Relaxed structures: Si/Si0.6875Ge0.1875Sn0.125 on Si0.96875Sn0.03125(001)

Each layer is strained to the substrate's lattice, and an alloy is one quasirandom cell.

Bulk Si0.6875Ge0.1875Sn0.125, strained in its (001) plane (6 Ge, 22 Si and 4 Sn atoms), relaxed in r2SCAN+rVV10:
32
Lattice="7.7301 0 0 0 7.7301 0 0 0 11.4186" pbc="T T T"
Si 3.993 3.86 0.63
Si 7.602 3.878 0.608
Ge 7.71 7.703 0.725
Si 3.889 0.001 0.755
Sn 1.902 3.874 2.083
Si 5.831 3.879 2.09
Si 1.937 7.703 2.134
Si 5.794 7.712 2.127
Si 5.924 1.928 3.405
Si 1.782 1.819 3.543
Si 5.798 5.798 3.488
Si 1.942 5.886 3.625
Sn 3.897 1.999 4.876
Si 3.914 5.748 4.88
Si 7.668 1.888 4.976
Ge 7.687 5.837 4.986
Si 7.635 3.836 6.302
Si 3.978 3.991 6.37
Si 7.667 0.024 6.454
Sn 3.901 7.629 6.541
Sn 1.929 3.881 7.817
Ge 5.821 3.886 7.865
Ge 1.79 7.725 7.961
Si 5.926 7.728 7.991
Si 5.814 1.92 9.301
Si 5.834 5.823 9.316
Ge 1.926 1.889 9.435
Ge 1.907 5.847 9.451
Si 3.934 1.896 10.742
Si 7.67 1.937 10.743
Si 3.933 5.832 10.741
Si 7.669 5.785 10.738

A superlattice of the two layers (8 Ge, 82 Si and 6 Sn atoms), relaxed in r2SCAN:
96
Lattice="7.7301 0 0 0 7.7301 0 0 0 33.3494" pbc="T T T"
Si 7.7 0.023 0.64
Si 0.003 3.846 0.597
Si 3.858 3.988 0.704
Si 3.891 7.619 0.746
Si 1.907 3.886 2.005
Si 5.819 3.885 1.999
Si 1.907 7.713 2.006
Si 5.821 7.712 2.056
Si 1.934 1.934 3.343
Si 5.795 1.945 3.357
Si 1.896 5.799 3.381
Si 5.831 5.785 3.397
Si 0.002 1.937 4.707
Si 3.862 1.937 4.71
Si 3.861 5.793 4.705
Si 0.002 5.794 4.766
Si 7.729 0.012 6.08
Si 0.002 3.852 6.085
Si 3.861 3.865 6.068
Si 3.864 7.729 6.063
Si 1.934 0.002 7.426
Si 5.794 0.002 7.426
Si 1.934 3.859 7.426
Si 5.794 3.86 7.427
Si 1.933 1.934 8.779
Si 5.795 1.93 8.783
Si 1.93 5.792 8.774
Si 5.799 5.795 8.779
Si 0.003 1.933 10.137
Si 3.861 1.932 10.126
Si 0.003 5.79 10.136
Si 3.861 5.791 10.126
Si 3.852 0 11.465
Si 3.866 3.857 11.481
Si 7.729 3.861 11.503
Si 0.01 7.726 11.484
Si 1.945 3.856 12.846
Si 1.943 7.728 12.849
Si 5.785 7.728 12.796
Si 5.785 3.856 12.851
Si 1.943 1.929 14.214
Si 5.788 1.894 14.18
Si 1.957 5.789 14.196
Si 5.772 5.823 14.162
Si 7.715 1.914 15.53
Si 7.714 5.797 15.469
Si 3.882 1.905 15.576
Si 3.881 5.81 15.583
Si 7.617 3.887 16.783
Si 3.976 3.852 16.894
Ge 0.015 7.684 16.931
Si 3.855 7.727 16.987
Sn 1.877 3.876 18.322
Si 5.853 3.88 18.292
Si 5.801 7.705 18.315
Si 1.932 7.695 18.386
Si 5.937 1.921 19.603
Si 5.805 5.799 19.697
Si 1.771 1.818 19.778
Si 1.939 5.881 19.869
Sn 3.906 1.999 21.082
Si 3.923 5.749 21.104
Si 7.659 1.884 21.204
Ge 7.68 5.839 21.217
Si 7.63 3.836 22.528
Si 3.984 3.988 22.59
Si 7.663 0.025 22.684
Sn 3.905 7.637 22.767
Sn 1.93 3.881 24.038
Ge 5.821 3.886 24.092
Si 5.929 0.001 24.226
Ge 1.787 7.728 24.191
Si 5.819 1.926 25.532
Si 5.838 5.822 25.543
Ge 1.921 1.894 25.67
Ge 1.901 5.847 25.683
Si 3.939 1.898 26.962
Si 7.665 1.953 26.991
Si 3.937 5.839 26.96
Si 7.663 5.781 26.982
Si 4 3.865 28.255
Si 7.602 3.886 28.301
Si 3.902 0.006 28.395
Ge 7.695 7.708 28.379
Sn 1.942 3.884 29.737
Si 5.797 3.889 29.757
Si 1.944 7.71 29.75
Si 5.785 7.721 29.804
Si 5.895 1.947 31.086
Si 1.82 1.812 31.166
Si 5.766 5.8 31.17
Si 1.972 5.914 31.251
Sn 3.879 1.921 32.607
Si 7.703 1.914 32.574
Si 3.885 5.824 32.61
Ge 7.715 5.82 32.577
